Relaxed crystal structures

Sm2CuIn3 (P3m1), relaxed in r2SCAN:
{"group": "P3m1", "cell": {"a": 4.729, "c": 7.63}, "sites": [["Sm", "1a", 0, 0, 0], ["Sm", "1a", 0, 0, 0.4608], ["Cu", "1b", "1/3", "2/3", 0.1759], ["In", "1b", "1/3", "2/3", 0.7873], ["In", "1c", "2/3", "1/3", 0.2428], ["In", "1c", "2/3", "1/3", 0.6736]]}

LuCu2In (Fm-3m), no spin, relaxed in r2SCAN:
{"group": "Fm-3m", "cell": {"a": 6.492}, "sites": [["Lu", "4a", 0, 0, 0], ["Cu", "8c", 0.25, 0.25, 0.25], ["In", "4b", 0.5, 0.5, 0.5]]}

LaCu2In (Fm-3m), no spin, relaxed in r2SCAN:
{"group": "Fm-3m", "cell": {"a": 6.852}, "sites": [["La", "4a", 0, 0, 0], ["Cu", "8c", 0.25, 0.25, 0.25], ["In", "4b", 0.5, 0.5, 0.5]]}

Pr2CuGa7 (P4mm), relaxed in r2SCAN:
{"group": "P4mm", "cell": {"a": 4.294, "c": 10.456}, "sites": [["Pr", "1a", 0, 0, 0], ["Pr", "1b", 0.5, 0.5, 0.4929], ["Cu", "1a", 0, 0, 0.3683], ["Ga", "1a", 0, 0, 0.596], ["Ga", "1b", 0.5, 0.5, 0.1113], ["Ga", "1b", 0.5, 0.5, 0.8769], ["Ga", "2c", 0.5, 0, 0.2533], ["Ga", "2c", 0.5, 0, 0.7412]]}

CuAl (Pm-3m), no spin, relaxed in r2SCAN:
{"group": "Pm-3m", "cell": {"a": 2.956}, "sites": [["Cu", "1a", 0, 0, 0], ["Al", "1b", 0.5, 0.5, 0.5]]}

Cu6Al5 (Cmm2), relaxed in r2SCAN:
{"group": "Cmm2", "cell": {"a": 4.039, "b": 12.07, "c": 5.978}, "sites": [["Cu", "2a", 0, 0, 0.75], ["Cu", "2b", 0, 0.5, 0.4558], ["Cu", "4e", 0, 0.3216, 0.2377], ["Cu", "4e", 0, 0.3326, 0.7104], ["Al", "2b", 0, 0.5, 0.0139], ["Al", "4e", 0, 0.1657, -0.027], ["Al", "4e", 0, 0.1408, 0.4606]]}

Dy2Cu3Ga (Cm), relaxed in r2SCAN:
{"group": "Cm", "cell": {"a": 9.76, "b": 4.278, "c": 6.879, "beta": 131.34}, "sites": [["Dy", "2a", 0, 0, 0], ["Dy", "2a", 0.0888, 0, 0.5912], ["Cu", "2a", 0.3788, 0, 0.1822], ["Cu", "2a", 0.3799, 0, 0.5813], ["Cu", "2a", 0.7053, 0, 0.0093], ["Ga", "2a", 0.7128, 0, 0.4046]]}

Lu2Cu3Ga (Cm), no spin, relaxed in r2SCAN:
{"group": "Cm", "cell": {"a": 9.656, "b": 4.232, "c": 6.723, "beta": 131.46}, "sites": [["Lu", "2a", 0, 0, 0], ["Lu", "2a", 0.0927, 0, 0.5954], ["Cu", "2a", 0.3811, 0, 0.1824], ["Cu", "2a", 0.3822, 0, 0.5828], ["Cu", "2a", 0.7076, 0, 0.0099], ["Ga", "2a", 0.7143, 0, 0.4069]]}
